Relaxed structures from a DFT study of these cases:
- a Si vacancy with added 3 H near the interface of HfO2/SiO2 on Si0.75Ge0.25(001) strained to Si
- a Si vacancy near the interface of HfO2/SiO2 on Si0.75Ge0.25(001) strained to Si

They can include metastable forms and reference structures, such as a clean host or a free molecule. Learned potentials proposed many of the starting structures, and made any amorphous part.

A periodic cell (Ge22H7Hf33O130Si99, charge +1), relaxed in r2SCAN:
291
Lattice="10.8885 0 0 0 10.8885 0 1.0626 -0.3853 38.1647" pbc="T T T"
O 2.851 2.769 0.092
O 8.323 8.138 0.142
Si 4.059 3.865 0.204
Si 9.488 9.273 0.182
Si 1.603 1.75 0.313
Si 2.014 7.058 0.271
Si 4.089 9.391 0.259
Si 7.217 6.979 0.387
Si 7.518 1.804 0.462
Si 9.162 3.575 0.466
Ge 2.844 0.057 1.525
Si 0.261 8.14 1.478
Si 8.529 0.057 1.618
Si 5.693 2.776 1.585
Si 3.084 5.51 1.623
Ge 5.602 8.183 1.62
Ge 8.318 5.386 1.721
Ge 0.077 2.755 1.757
Si 4.314 1.377 2.911
Si 9.826 6.792 2.934
Si 1.533 9.52 2.946
Ge 7.036 9.62 2.948
Ge 1.573 4.213 2.975
Si 6.927 4.086 3.112
Si 4.348 6.806 3.092
Si 9.776 1.292 3.16
Ge 2.95 2.736 4.335
Ge 8.424 8.165 4.325
Si 5.63 0.047 4.359
Si 8.357 2.713 4.412
Si 0.215 5.508 4.418
Si 2.923 8.199 4.351
Si 0.273 10.838 4.448
Si 5.664 5.467 4.491
Si 6.997 1.364 5.741
Si 1.578 6.854 5.738
Si 4.294 9.551 5.739
Si 1.605 1.363 5.768
Si 4.274 4.102 5.764
Si 9.746 4.099 5.754
Si 7.062 6.825 5.783
Si 9.762 9.516 5.758
Si 2.969 0.034 7.142
Ge 8.382 0 7.131
Si 0.228 2.727 7.121
Ge 5.625 2.717 7.133
Si 8.431 5.484 7.147
Si 5.676 8.186 7.115
Ge 2.92 5.474 7.155
Ge 11.086 8.145 7.174
Si 9.778 1.374 8.504
Si 1.533 4.109 8.52
Ge 7.023 4.127 8.502
Si 4.318 6.847 8.509
Si 7.026 9.503 8.515
Ge 1.578 9.572 8.543
Si 4.301 1.356 8.55
Si 9.735 6.799 8.598
Si 5.689 -0.027 9.865
Si 11.058 0.012 9.935
Ge 8.401 2.717 9.911
Si 2.936 2.761 9.873
Si 5.677 5.5 9.92
Si 8.369 8.189 9.944
Si 11.103 5.437 9.957
Ge 2.981 8.178 9.969
Si 7.016 1.31 11.24
Si 1.579 1.391 11.18
Si 4.184 4.261 11.156
Si 9.712 4.112 11.303
Si 1.567 6.808 11.325
Si 7.003 6.845 11.31
Si 4.396 9.56 11.298
Si 9.68 9.568 11.363
H 6.038 2.268 11.856
Ge 3.012 0.105 12.555
Ge 11.057 2.652 12.574
Si 2.994 5.503 12.735
Ge 8.38 5.513 12.718
Si 11.1 8.203 12.72
Si 8.276 0.023 12.815
Ge 5.685 8.187 12.775
H 6.195 3.43 13.462
H 5.349 1.954 13.765
Ge 1.573 4.056 13.905
Si 1.658 9.609 13.902
Si 9.74 1.325 14.081
Si 9.763 6.869 14.129
Si 4.235 6.89 14.198
Si 4.222 1.177 14.309
Si 7.093 4.255 14.294
Ge 7.006 9.545 14.379
Si 0.51 0.17 15.332
Si 2.597 2.493 15.315
Si 10.965 5.229 15.278
Si 8.756 2.991 15.39
Si 3.203 8.684 15.402
Si 5.852 5.829 15.532
Si 5.008 10.265 15.564
Si 8.261 7.89 15.674
O 1.459 1.42 15.794
O 9.898 4.092 15.85
O 7.01 6.892 15.972
H 0.864 5.841 16.367
O 3.016 3.342 16.622
O 8.204 2.199 16.702
O 11.168 10.204 16.712
O 2.398 8.55 16.849
O 5.088 5.46 16.917
H 5.281 10.614 16.987
O 8.922 8.126 17.152
Si 1.25 9.34 17.716
O 6.465 3.574 18.012
Si 7.844 2.736 18.196
Si 2.572 3.402 18.181
O 10.017 5.928 18.156
O 1.051 3.999 18.284
Si 5.307 4.668 18.308
Si 9.766 7.511 18.41
O 11.193 8.269 18.465
O 9.205 3.495 18.686
O 2.674 1.914 18.77
O 3.823 4.231 18.828
Si 10.481 4.519 18.846
O 1.984 10.277 18.805
O 7.406 1.53 19.147
O 5.961 5.576 19.47
Si 2.062 0.75 19.696
O 8.957 7.726 19.818
O 11.44 1.246 20.044
O 6.645 10.076 20.144
Si 7.508 0.551 20.424
O 10.702 4.788 20.408
O 9.107 0.264 20.581
O 2.918 0.55 21.041
Si 6.382 5.19 20.992
Si 10.371 1.026 21.214
O 7.821 4.521 21.252
Si 9.173 7.991 21.412
Hf 5.983 8.805 21.485
O 5.273 4.155 21.6
O 6.38 6.665 21.686
O 10.357 8.948 21.736
O 7.063 1.208 21.819
O 3.237 5.748 21.823
O 10.024 2.417 22.047
Hf 9.699 4.46 22.018
O 4.136 8.22 22.036
O 7.841 8.585 22.238
O 2.845 3.127 22.322
O 9.302 6.583 22.264
O 1.537 7.69 22.306
Si 3.875 4.356 22.354
O 11.015 0.271 22.497
Si 3 7.177 22.529
O 5.366 10.28 22.743
Hf 3.143 1.022 22.957
O 11.282 4.809 23.314
Hf 0.679 9.224 23.284
Hf 7.566 6.641 23.518
O 2.567 9.945 23.451
Hf 6.567 0.842 23.708
O 4.893 1.954 23.752
O 1.578 1.801 23.889
O 3.825 4.592 24.01
O 6.458 5.004 23.979
Hf 10.422 1.527 24.121
O 8.848 4.859 24.118
O 8.398 1.978 24.164
O 3.332 7.2 24.204
O 5.862 7.613 24.211
Hf 1.833 3.817 24.337
Hf 4.42 9.187 24.295
O 11.453 7.818 24.819
Hf 10.419 6.025 24.902
O 10.623 10.59 24.894
O 8.724 7.451 24.961
Hf 5.024 5.913 25.145
O 6.208 10.137 25.054
O 3.704 0.325 25.214
Hf 7.489 3.599 25.174
O 10.989 3.062 25.417
O 1.369 5.469 25.632
O 6.572 1.661 25.711
Hf 4.531 2.19 25.886
O 2.705 2.998 26.059
O 5.574 4.001 26.088
Hf 2.143 7.306 26.17
O 3.703 8.761 26.194
O 6.692 6.256 26.479
O 3.747 6.013 26.668
O 8.59 9.759 26.687
O 9.779 5.981 26.774
Hf 6.804 -0.261 26.922
Hf 10.508 10.408 26.948
O 1.442 0.763 27.007
Hf 8.285 7.576 26.953
O 1.266 9.106 27.027
O 7.984 3.743 27.066
Hf 3.005 10.463 27.064
O 9.912 1.441 27.189
Hf 0.925 2.703 27.315
O 4.679 0.873 27.511
O 6.485 8.794 27.715
Hf 6.497 4.902 28.05
O 1.93 6.889 28.231
O 9.959 7.93 28.186
O 7.255 1.116 28.352
O 10.378 3.898 28.363
Hf 8.864 2.48 28.534
O 2.23 3.775 28.478
O 4.893 3.647 28.606
Hf 3.364 5.457 28.649
O 8.009 6.156 28.71
Hf 9.942 5.838 28.911
O 5.211 6.369 29.005
O 2.756 9.704 29.022
O 10.607 10.32 29.032
Hf 0.821 8.497 29.133
Hf 5.587 1.864 29.357
O 0.913 1.851 29.505
Hf 5.756 8.307 29.545
O 7.286 3.453 29.56
O 5.397 10.459 29.811
O 3.72 1.487 30.056
O 11.057 6.921 30.276
O 9.264 1.865 30.432
Hf 2.348 2.95 30.354
O 2.896 5.096 30.538
O 7.374 8.185 30.523
Hf 10.888 0.475 30.739
Hf 3.595 10.342 30.672
O 9.524 4.65 30.894
O 4.39 8.448 31.044
O 0.911 9.346 31.043
O 5.843 2.483 31.393
Hf 7.917 3.225 31.546
O 1.937 0.84 31.759
O 1.044 3.671 31.807
Si 10.566 4.487 32.108
Si 7.699 8.39 32.091
O 3.491 3.362 32.227
O 7.064 4.911 32.225
Hf 11.151 7.849 32.286
O 9.87 0.075 32.433
O 2.38 7.194 32.415
O 9.159 7.831 32.368
O 7.446 9.938 32.461
Hf 2.5 5.166 32.606
Si 4.822 2.582 32.663
O 7.796 1.693 32.794
O 11.221 5.795 32.78
O 6.487 7.575 32.908
O 3.205 9.82 32.856
Si 8.396 0.229 33.069
Si 2.741 0.457 33.142
O 4.253 1.102 33.05
O 4.712 5.924 33.094
Hf 4.044 7.933 33.105
O 9.747 3.567 33.21
Si 6.362 5.922 33.235
O 5.434 3.304 33.996
O 11.199 8.701 34.084
O 1.918 0.764 34.464
O 2.422 5.166 34.575
O 8.252 0.041 34.696
O 7.175 5.823 34.652
Si 9.969 3.416 34.864
O 3.406 7.586 34.972
O 11.496 2.87 35.213
O 8.783 2.488 35.42
O 9.63 4.894 35.417
O 9.255 7.452 35.4
O 3.48 2.53 35.489
Si 5.107 2.782 35.516
Si 10.756 8.117 35.507
Si 1.947 1.951 35.572
Si 8.482 6.043 35.597
Si 2.43 6.423 35.584
Si 7.796 1.22 35.696
O 6.184 1.551 35.669
O 11.815 6.957 35.895
O 5.443 3.782 36.77
O 10.812 9.2 36.758
O 1.852 1.263 37.044
O 2.85 5.846 37.057
O 7.871 5.97 37.108
O 8.12 0.748 37.205
H 5.809 9.579 37.222
H 10.741 3.645 37.328
O 4.037 7.907 37.962

A periodic cell (Ge22H7Hf33O130Si99, charge +2, net moment 1 μB), relaxed in r2SCAN:
291
Lattice="10.8885 0 0 0 10.8885 0 1.0626 -0.3853 38.1647" pbc="T T T"
O 2.855 2.783 0.119
Si 4.059 3.882 0.188
O 8.329 8.147 0.168
Si 9.49 9.286 0.166
Si 4.095 9.406 0.243
Si 1.602 1.766 0.302
Si 2.015 7.066 0.253
Si 7.52 1.815 0.443
Si 9.168 3.587 0.447
Si 7.223 6.987 0.374
Ge 2.849 0.069 1.533
Si 0.268 8.158 1.48
Si 8.531 0.072 1.62
Si 5.701 2.796 1.584
Si 3.082 5.523 1.627
Ge 5.607 8.199 1.625
Ge 8.328 5.391 1.726
Ge 0.074 2.773 1.766
Si 4.321 1.397 2.901
Si 9.832 6.805 2.922
Si 1.536 9.536 2.948
Ge 7.04 9.633 2.942
Ge 1.574 4.229 2.97
Si 6.93 4.1 3.115
Si 4.346 6.823 3.089
Si 9.776 1.307 3.162
Ge 8.426 8.172 4.341
Si 5.634 0.066 4.367
Si 8.356 2.727 4.423
Ge 2.957 2.752 4.351
Si 0.209 5.52 4.431
Si 2.925 8.218 4.361
Si 0.277 -0.031 4.457
Si 5.664 5.484 4.496
Si 7 1.376 5.749
Si 1.581 6.866 5.738
Si 4.3 9.574 5.74
Si 1.609 1.382 5.778
Si 4.278 4.123 5.771
Si 9.742 4.109 5.761
Si 7.056 6.837 5.793
Si 9.767 9.53 5.757
Ge 8.387 0.008 7.149
Si 0.23 2.748 7.135
Si 5.676 8.215 7.128
Si 2.98 0.057 7.16
Ge 5.63 2.73 7.15
Ge 2.918 5.495 7.169
Si 8.42 5.486 7.165
Ge 11.086 8.16 7.183
Si 9.79 1.38 8.509
Si 1.538 4.116 8.533
Ge 7.018 4.132 8.531
Si 4.333 6.868 8.51
Si 7.03 9.518 8.536
Ge 1.589 9.585 8.539
Si 4.306 1.38 8.576
Si 9.731 6.807 8.594
Si 5.705 0 9.899
Ge 8.407 2.704 9.932
Si 2.936 2.801 9.884
Si 5.651 5.526 9.913
Si 11.073 0.015 9.952
Si 11.099 5.46 9.961
Ge 2.974 8.195 9.978
Si 8.379 8.188 9.961
Si 1.604 1.4 11.176
Si 4.214 4.255 11.247
Si 7.103 1.25 11.298
Si 9.72 4.11 11.293
Si 1.537 6.847 11.334
Si 7.001 6.833 11.3
Si 4.408 9.565 11.298
Si 9.715 9.543 11.374
H 6.264 2.151 12.109
H 5.052 3.444 12.161
Ge 3.058 0.146 12.588
Ge 11.071 2.652 12.591
Ge 8.326 5.447 12.734
Si 2.935 5.572 12.702
Si 11.103 8.202 12.731
Si 8.344 -0.047 12.821
Ge 5.691 8.18 12.789
H 5.404 2.142 13.922
Ge 1.591 4.069 13.898
Si 1.688 9.617 13.899
Si 9.761 1.304 14.077
Si 9.751 6.828 14.11
Si 4.22 6.89 14.19
Si 4.288 1.236 14.343
Si 7.044 4.141 14.284
Ge 7.026 9.517 14.38
Si 0.533 0.167 15.341
Si 2.606 2.504 15.327
Si 10.959 5.201 15.285
Si 8.752 2.951 15.399
Si 3.231 8.704 15.415
Si 5.819 5.771 15.514
Si 5.051 10.293 15.573
Si 8.255 7.833 15.67
O 1.473 1.424 15.788
O 9.898 4.055 15.836
O 7.014 6.808 15.911
H 0.843 5.833 16.372
O 3.004 3.362 16.627
O 8.204 2.162 16.707
O 11.178 10.195 16.706
O 2.415 8.561 16.847
O 5.071 5.433 16.908
H 5.358 10.618 16.993
O 8.9 8.081 17.145
Si 1.252 9.329 17.722
O 6.462 3.559 17.984
O 10.011 5.903 18.147
Si 7.836 2.717 18.199
Si 2.566 3.393 18.194
O 1.045 3.985 18.288
Si 5.305 4.647 18.308
Si 9.76 7.484 18.409
O 11.188 8.244 18.435
O 9.2 3.476 18.678
O 2.668 1.894 18.752
O 3.823 4.212 18.835
O 1.975 10.262 18.813
Si 10.473 4.5 18.855
O 7.384 1.52 19.15
O 5.968 5.558 19.458
Si 2.058 0.742 19.7
O 8.957 7.712 19.811
O 11.438 1.244 20.04
O 6.641 10.063 20.139
Si 7.503 0.536 20.424
O 10.694 4.778 20.41
O 9.105 0.26 20.563
O 2.919 0.546 21.038
Si 6.381 5.181 20.988
Si 10.365 1.019 21.209
O 7.818 4.51 21.244
Si 9.171 7.983 21.409
Hf 5.977 8.798 21.49
O 5.268 4.148 21.592
O 6.378 6.658 21.674
O 10.357 8.941 21.72
O 7.065 1.193 21.82
O 3.233 5.74 21.818
O 10.017 2.41 22.042
Hf 9.69 4.45 22.024
O 4.128 8.213 22.026
O 7.84 8.578 22.232
O 2.842 3.12 22.317
O 9.298 6.575 22.258
O 1.531 7.682 22.301
Si 3.872 4.35 22.351
O 11.006 0.263 22.492
Si 2.994 7.17 22.524
O 5.357 10.277 22.741
Hf 3.141 1.017 22.958
O 11.278 4.804 23.31
Hf 0.674 9.216 23.277
O 2.561 9.939 23.446
Hf 7.562 6.638 23.513
Hf 6.562 0.835 23.709
O 4.89 1.951 23.75
O 1.572 1.796 23.884
O 3.821 4.586 24.007
O 6.454 5 23.975
Hf 10.417 1.521 24.117
O 8.844 4.853 24.113
O 8.393 1.975 24.161
O 3.328 7.194 24.2
O 5.857 7.61 24.198
Hf 1.829 3.812 24.332
Hf 4.413 9.182 24.292
O 11.448 7.813 24.813
Hf 10.416 6.02 24.898
O 10.618 10.585 24.89
O 8.72 7.446 24.955
Hf 5.018 5.91 25.139
O 6.2 10.131 25.054
O 3.696 0.323 25.209
Hf 7.484 3.594 25.171
O 10.983 3.058 25.412
O 1.364 5.463 25.629
O 6.568 1.656 25.711
Hf 4.526 2.189 25.882
O 2.699 2.994 26.055
O 5.569 3.999 26.085
Hf 2.137 7.303 26.164
O 3.696 8.758 26.19
O 6.685 6.255 26.474
O 3.742 6.01 26.665
O 8.584 9.755 26.682
O 9.773 5.976 26.77
Hf 6.8 -0.266 26.918
Hf 8.279 7.573 26.946
Hf 10.502 10.406 26.942
O 1.435 0.761 27.007
O 1.259 9.103 27.022
O 7.978 3.74 27.063
Hf 2.999 10.461 27.056
O 9.906 1.439 27.184
Hf 0.918 2.701 27.307
O 4.67 0.873 27.509
O 6.482 8.789 27.712
Hf 6.49 4.9 28.044
O 1.919 6.883 28.226
O 9.955 7.926 28.18
O 7.248 1.111 28.351
O 10.371 3.893 28.362
Hf 8.857 2.477 28.526
O 2.222 3.772 28.476
O 4.884 3.645 28.605
Hf 3.357 5.455 28.641
O 8.004 6.152 28.706
Hf 9.936 5.836 28.901
O 5.204 6.367 29.003
O 2.75 9.697 29.014
O 10.601 10.317 29.029
Hf 0.816 8.496 29.124
Hf 5.579 1.861 29.348
O 0.907 1.848 29.508
Hf 5.754 8.303 29.539
O 7.277 3.45 29.557
O 5.386 10.451 29.805
O 3.715 1.483 30.06
Hf 2.343 2.947 30.349
O 11.047 6.923 30.276
O 9.254 1.861 30.431
O 2.888 5.097 30.536
O 7.371 8.186 30.522
Hf 10.881 0.473 30.733
Hf 3.585 10.335 30.662
O 9.517 4.644 30.896
O 4.386 8.442 31.044
O 0.914 9.346 31.037
O 5.841 2.475 31.391
Hf 7.911 3.22 31.535
O 1.933 0.839 31.763
O 1.042 3.671 31.806
Si 10.563 4.486 32.104
Si 7.694 8.394 32.088
O 3.488 3.363 32.225
O 7.063 4.908 32.228
Hf 11.145 7.847 32.268
O 9.868 0.073 32.434
O 2.375 7.195 32.416
O 9.154 7.836 32.376
O 7.439 9.941 32.463
Hf 2.496 5.167 32.593
Si 4.818 2.581 32.656
O 7.796 1.699 32.806
O 11.215 5.795 32.779
O 6.484 7.576 32.907
O 3.207 9.821 32.859
Si 8.393 0.231 33.064
Si 2.74 0.457 33.14
O 4.249 1.11 33.07
O 4.709 5.924 33.096
Hf 4.043 7.935 33.092
O 9.75 3.567 33.215
Si 6.358 5.923 33.228
O 5.432 3.309 33.991
O 11.206 8.697 34.079
O 1.92 0.764 34.469
O 2.414 5.166 34.573
O 8.251 0.04 34.697
O 7.173 5.826 34.652
Si 9.969 3.419 34.859
O 3.408 7.591 34.975
O 11.495 2.874 35.225
O 8.79 2.49 35.437
O 9.629 4.893 35.426
O 9.257 7.455 35.411
O 3.481 2.535 35.508
Si 5.106 2.787 35.503
Si 10.761 8.117 35.495
Si 1.947 1.957 35.564
Si 8.483 6.044 35.585
Si 2.43 6.427 35.569
Si 7.796 1.224 35.685
O 6.185 1.562 35.68
O 11.82 6.967 35.914
O 5.44 3.792 36.765
O 10.807 9.209 36.751
O 1.85 1.275 37.048
O 2.854 5.85 37.052
O 7.873 5.977 37.106
O 8.113 0.748 37.204
H 5.809 9.596 37.206
H 10.768 3.676 37.326
O 4.046 7.915 37.969

A periodic cell (Ge22H7Hf33O130Si99, charge +2, net moment 1 μB), relaxed in r2SCAN:
291
Lattice="10.8885 0 0 0 10.8885 0 1.0626 -0.3853 38.1647" pbc="T T T"
O 2.839 2.785 0.116
Si 4.046 3.882 0.185
O 8.312 8.152 0.164
Si 9.476 9.287 0.163
Si 4.077 9.408 0.241
Si 1.588 1.768 0.298
Si 2.001 7.066 0.251
Si 7.505 1.816 0.441
Si 9.151 3.589 0.445
Si 7.209 6.988 0.369
Ge 2.831 0.07 1.532
Si 0.251 8.156 1.476
Si 8.516 0.073 1.616
Si 5.683 2.795 1.581
Si 3.069 5.523 1.623
Ge 5.589 8.199 1.619
Ge 8.311 5.394 1.725
Ge 0.059 2.774 1.762
Si 4.301 1.398 2.899
Si 9.814 6.809 2.922
Si 1.515 9.537 2.946
Ge 7.021 9.634 2.936
Ge 1.558 4.23 2.965
Si 6.91 4.103 3.11
Si 4.329 6.824 3.087
Si 9.758 1.31 3.159
Ge 2.934 2.751 4.348
Ge 8.406 8.177 4.338
Si 5.613 0.065 4.36
Si 8.334 2.73 4.415
Si 0.194 5.522 4.424
Si 2.903 8.216 4.354
Si 0.254 -0.031 4.454
Si 5.646 5.486 4.494
Si 6.977 1.379 5.74
Si 9.72 4.114 5.75
Si 1.561 6.868 5.737
Si 4.276 9.572 5.732
Si 1.583 1.381 5.778
Si 4.258 4.122 5.766
Si 7.039 6.842 5.793
Si 9.743 9.534 5.761
Ge 8.354 0.015 7.148
Ge 5.61 2.729 7.142
Si 11.08 2.749 7.127
Si 5.649 8.219 7.123
Si 2.954 0.05 7.151
Ge 2.898 5.492 7.158
Si 8.41 5.493 7.158
Ge 11.064 8.162 7.179
Si 9.75 1.381 8.516
Si 1.506 4.114 8.512
Ge 7.001 4.139 8.514
Si 4.316 6.861 8.5
Si 7.005 9.524 8.54
Ge 1.564 9.584 8.542
Si 4.279 1.376 8.559
Si 9.713 6.814 8.6
Si 2.895 2.787 9.848
Si 5.659 0.007 9.915
Si 11.038 0.021 9.946
Si 5.644 5.527 9.898
Ge 8.363 2.736 9.96
Si 11.087 5.453 9.952
Ge 2.958 8.181 9.962
Si 8.348 8.195 9.962
Si 1.576 1.393 11.167
Si 4.239 4.182 11.189
Si 7.099 1.225 11.273
Si 9.718 4.12 11.31
Si 1.552 6.813 11.329
Si 6.991 6.828 11.309
Si 4.378 9.542 11.303
Si 9.678 9.56 11.372
H 5.124 3.236 11.934
Ge 2.979 0.082 12.559
Ge 11.069 2.654 12.585
Si 2.986 5.515 12.69
Ge 8.368 5.497 12.737
Si 11.09 8.182 12.72
Ge 5.683 8.177 12.787
Si 8.307 -0.006 12.875
H 6.331 3.269 13.51
H 5.401 1.818 13.584
Ge 1.608 4.057 13.893
Si 1.659 9.564 13.902
Si 9.783 1.318 14.101
Si 9.776 6.836 14.132
Si 4.239 6.855 14.188
Si 4.268 1.144 14.255
Si 7.141 4.197 14.321
Ge 7.018 9.505 14.398
Si 0.556 0.147 15.337
Si 2.658 2.489 15.286
Si 11.013 5.217 15.295
Si 8.816 2.979 15.432
Si 3.219 8.655 15.407
Si 5.856 5.78 15.526
Si 5.019 10.252 15.56
O 1.55 1.378 15.742
Si 8.277 7.844 15.683
O 9.973 4.066 15.878
O 7.029 6.834 15.942
H 0.915 5.861 16.363
O 3.047 3.325 16.605
O 8.255 2.17 16.723
O 11.202 10.208 16.723
O 2.411 8.533 16.846
O 5.093 5.434 16.91
H 5.285 10.626 16.975
O 8.929 8.091 17.154
Si 1.271 9.324 17.729
O 6.503 3.571 17.981
O 10.048 5.906 18.144
Si 7.871 2.723 18.21
Si 2.596 3.373 18.171
O 1.079 3.98 18.272
Si 5.331 4.644 18.305
Si 9.783 7.484 18.416
O 11.204 8.252 18.456
O 2.688 1.878 18.737
O 9.233 3.481 18.694
O 3.851 4.191 18.818
O 2.012 10.248 18.817
Si 10.512 4.502 18.851
O 7.403 1.528 19.157
O 5.979 5.558 19.46
Si 2.084 0.733 19.697
O 8.972 7.7 19.815
O 0.574 1.233 20.034
O 6.66 10.063 20.138
Si 7.523 0.535 20.425
O 10.733 4.781 20.407
O 9.126 0.259 20.557
O 2.945 0.546 21.035
Si 6.398 5.179 20.988
Si 10.387 1.016 21.203
O 7.838 4.511 21.238
Si 9.187 7.98 21.411
Hf 5.994 8.797 21.487
O 5.287 4.145 21.593
O 6.395 6.656 21.675
O 10.371 8.94 21.719
O 7.086 1.188 21.822
O 3.25 5.737 21.816
O 10.037 2.409 22.033
Hf 9.714 4.451 22.014
O 4.145 8.21 22.023
O 7.855 8.575 22.232
O 2.859 3.117 22.315
Si 3.888 4.347 22.349
O 9.316 6.573 22.261
O 1.547 7.68 22.297
O 11.026 0.262 22.487
Si 3.011 7.167 22.52
O 5.374 10.273 22.74
Hf 3.157 1.016 22.957
O 11.293 4.801 23.307
Hf 0.691 9.214 23.274
O 2.577 9.937 23.443
Hf 7.576 6.634 23.512
Hf 6.578 0.831 23.709
O 4.907 1.949 23.749
O 1.588 1.795 23.882
O 3.836 4.582 24.005
O 6.468 4.997 23.974
Hf 10.432 1.52 24.111
O 8.859 4.849 24.109
O 8.409 1.973 24.159
O 3.342 7.192 24.197
O 5.871 7.607 24.198
Hf 1.844 3.81 24.331
Hf 4.428 9.179 24.289
O 11.461 7.81 24.809
Hf 10.428 6.018 24.895
O 10.631 10.584 24.885
O 8.733 7.444 24.954
Hf 5.032 5.908 25.137
O 6.212 10.129 25.053
O 3.709 0.322 25.206
Hf 7.5 3.592 25.168
O 10.996 3.055 25.409
O 1.376 5.461 25.627
O 6.582 1.654 25.71
Hf 4.54 2.188 25.88
O 2.712 2.992 26.054
O 5.583 3.997 26.084
Hf 2.149 7.301 26.162
O 3.708 8.756 26.187
O 6.696 6.254 26.473
O 3.754 6.008 26.663
O 8.596 9.753 26.68
O 9.785 5.974 26.767
Hf 6.812 -0.267 26.918
Hf 8.29 7.571 26.944
Hf 10.513 10.405 26.938
O 1.446 0.76 27.003
O 1.27 9.102 27.019
O 7.99 3.739 27.062
Hf 3.01 10.46 27.053
O 9.916 1.437 27.183
Hf 0.928 2.699 27.304
O 4.682 0.872 27.507
O 6.492 8.788 27.711
Hf 6.5 4.898 28.041
O 1.93 6.881 28.223
O 9.965 7.924 28.177
O 7.258 1.11 28.351
O 10.381 3.892 28.36
Hf 8.867 2.475 28.525
O 2.231 3.769 28.473
O 4.893 3.644 28.601
Hf 3.367 5.452 28.639
O 8.014 6.15 28.703
Hf 9.946 5.834 28.898
O 5.213 6.365 29.002
O 2.76 9.696 29.011
O 10.609 10.315 29.025
Hf 0.826 8.494 29.121
Hf 5.586 1.859 29.346
O 0.913 1.845 29.504
Hf 5.759 8.302 29.537
O 7.285 3.447 29.554
O 5.394 10.451 29.804
O 3.721 1.482 30.057
Hf 2.347 2.945 30.346
O 11.056 6.922 30.273
O 9.262 1.86 30.43
O 2.893 5.096 30.533
O 7.376 8.184 30.519
Hf 10.886 0.471 30.73
Hf 3.592 10.336 30.66
O 9.522 4.645 30.891
O 4.391 8.442 31.042
O 0.919 9.345 31.034
O 5.845 2.475 31.389
Hf 7.916 3.219 31.533
O 1.937 0.839 31.758
O 1.046 3.671 31.803
Si 10.566 4.486 32.1
Si 7.698 8.391 32.085
O 3.491 3.362 32.222
O 7.065 4.907 32.224
Hf 11.149 7.846 32.265
O 9.871 0.07 32.431
O 2.378 7.195 32.414
O 9.157 7.833 32.373
O 7.442 9.939 32.46
Hf 2.499 5.167 32.59
Si 4.821 2.581 32.653
O 7.8 1.697 32.802
O 11.219 5.794 32.776
O 6.486 7.574 32.903
O 3.211 9.821 32.857
Si 8.397 0.228 33.061
Si 2.742 0.457 33.137
O 4.251 1.11 33.067
O 4.71 5.923 33.091
Hf 4.046 7.934 33.09
O 9.75 3.567 33.209
Si 6.359 5.922 33.223
O 5.431 3.31 33.989
O 11.205 8.698 34.075
O 1.918 0.764 34.463
O 2.414 5.165 34.57
O 7.171 5.824 34.648
O 8.252 0.04 34.694
Si 9.966 3.419 34.854
O 3.409 7.589 34.972
O 11.492 2.874 35.221
O 8.786 2.491 35.431
O 9.627 4.893 35.422
O 9.255 7.454 35.407
O 3.477 2.533 35.504
Si 5.102 2.786 35.499
Si 10.759 8.117 35.491
Si 1.943 1.956 35.558
Si 8.48 6.044 35.581
Si 2.429 6.427 35.565
Si 7.793 1.224 35.68
O 6.182 1.56 35.674
O 11.819 6.968 35.91
O 10.8 9.208 36.748
O 5.433 3.789 36.763
O 1.841 1.275 37.042
O 2.848 5.848 37.05
O 7.868 5.975 37.101
O 8.106 0.749 37.199
H 5.791 9.6 37.205
H 10.75 3.676 37.323
O 4.026 7.919 37.968
